Relaxed crystal structures

AcBiOS2 (P4/nmm), relaxed in vdW-DF3-opt2:
{"group": "P4/nmm", "origin": 2, "cell": {"a": 4.115, "c": 14.05}, "sites": [["Ac", "2c", 0.25, 0.25, 0.0948], ["Bi", "2c", 0.25, 0.25, 0.6258], ["O", "2a", 0.75, 0.25, 0], ["S", "2c", 0.25, 0.25, 0.3911], ["S", "2c", 0.25, 0.25, 0.8039]]}

LaBiOSeS (P4/nmm), relaxed in vdW-DF3-opt2:
{"group": "P4/nmm", "origin": 2, "cell": {"a": 4.055, "c": 14.481}, "sites": [["La", "2c", 0.25, 0.25, 0.0856], ["Bi", "2c", 0.25, 0.25, 0.6244], ["O", "2a", 0.75, 0.25, 0], ["S", "2c", 0.25, 0.25, 0.3991], ["Se", "2c", 0.25, 0.25, 0.8073]]}

YBiOS2 (P4/nmm), relaxed in vdW-DF3-opt2:
{"group": "P4/nmm", "origin": 2, "cell": {"a": 3.906, "c": 13.962}, "sites": [["Y", "2c", 0.25, 0.25, 0.0797], ["Bi", "2c", 0.25, 0.25, 0.6362], ["O", "2a", 0.75, 0.25, 0], ["S", "2c", 0.25, 0.25, 0.3966], ["S", "2c", 0.25, 0.25, 0.8176]]}

LaBiOSeS (P4/nmm), relaxed in vdW-DF3-opt2:
{"group": "P4/nmm", "origin": 2, "cell": {"a": 4.104, "c": 14.158}, "sites": [["La", "2c", 0.25, 0.25, 0.0862], ["Bi", "2c", 0.25, 0.25, 0.6386], ["O", "2a", 0.75, 0.25, 0], ["Se", "2c", 0.25, 0.25, 0.395], ["S", "2c", 0.25, 0.25, 0.8163]]}

AcBiOTeS (P4/nmm), relaxed in vdW-DF3-opt2:
{"group": "P4/nmm", "origin": 2, "cell": {"a": 4.3, "c": 14.562}, "sites": [["Ac", "2c", 0.25, 0.25, 0.0862], ["Bi", "2c", 0.25, 0.25, 0.6486], ["O", "2a", 0.75, 0.25, 0], ["Te", "2c", 0.25, 0.25, 0.396], ["S", "2c", 0.25, 0.25, 0.8214]]}

LiSr2BiTe (P4/nmm), relaxed in vdW-DF3-opt2:
{"group": "P4/nmm", "origin": 2, "cell": {"a": 4.751, "c": 14.175}, "sites": [["Bi", "2c", 0.25, 0.25, 0.1219], ["Te", "2c", 0.25, 0.25, 0.6092], ["Li", "2a", 0.75, 0.25, 0], ["Sr", "2c", 0.25, 0.25, 0.3752], ["Sr", "2c", 0.25, 0.25, 0.8359]]}

NaSrMgBiTe (P4/nmm), relaxed in vdW-DF3-opt2:
{"group": "P4/nmm", "origin": 2, "cell": {"a": 4.688, "c": 14.409}, "sites": [["Bi", "2c", 0.25, 0.25, 0.1283], ["Te", "2c", 0.25, 0.25, 0.6107], ["Mg", "2a", 0.75, 0.25, 0], ["Sr", "2c", 0.25, 0.25, 0.3811], ["Na", "2c", 0.25, 0.25, 0.8184]]}

BiSbOSeS (P4/nmm), relaxed in r2SCAN+rVV10:
{"group": "P4/nmm", "origin": 2, "cell": {"a": 3.959, "c": 14.132}, "sites": [["Sb", "2c", 0.25, 0.25, 0.0832], ["Bi", "2c", 0.25, 0.25, 0.6468], ["O", "2a", 0.75, 0.25, 0], ["Se", "2c", 0.25, 0.25, 0.398], ["S", "2c", 0.25, 0.25, 0.8248]]}

NaSrMgBiSe (P4/nmm), relaxed in vdW-DF3-opt2:
{"group": "P4/nmm", "origin": 2, "cell": {"a": 4.528, "c": 14.127}, "sites": [["Bi", "2c", 0.25, 0.25, 0.1338], ["Se", "2c", 0.25, 0.25, 0.6065], ["Mg", "2a", 0.75, 0.25, 0], ["Sr", "2c", 0.25, 0.25, 0.39], ["Na", "2c", 0.25, 0.25, 0.8057]]}

LaBiOSeS (P4/nmm), relaxed in r2SCAN:
{"group": "P4/nmm", "origin": 2, "cell": {"a": 4.114, "c": 14.317}, "sites": [["La", "2c", 0.25, 0.25, 0.0852], ["Bi", "2c", 0.25, 0.25, 0.6401], ["O", "2a", 0.75, 0.25, 0], ["Se", "2c", 0.25, 0.25, 0.3914], ["S", "2c", 0.25, 0.25, 0.8146]]}
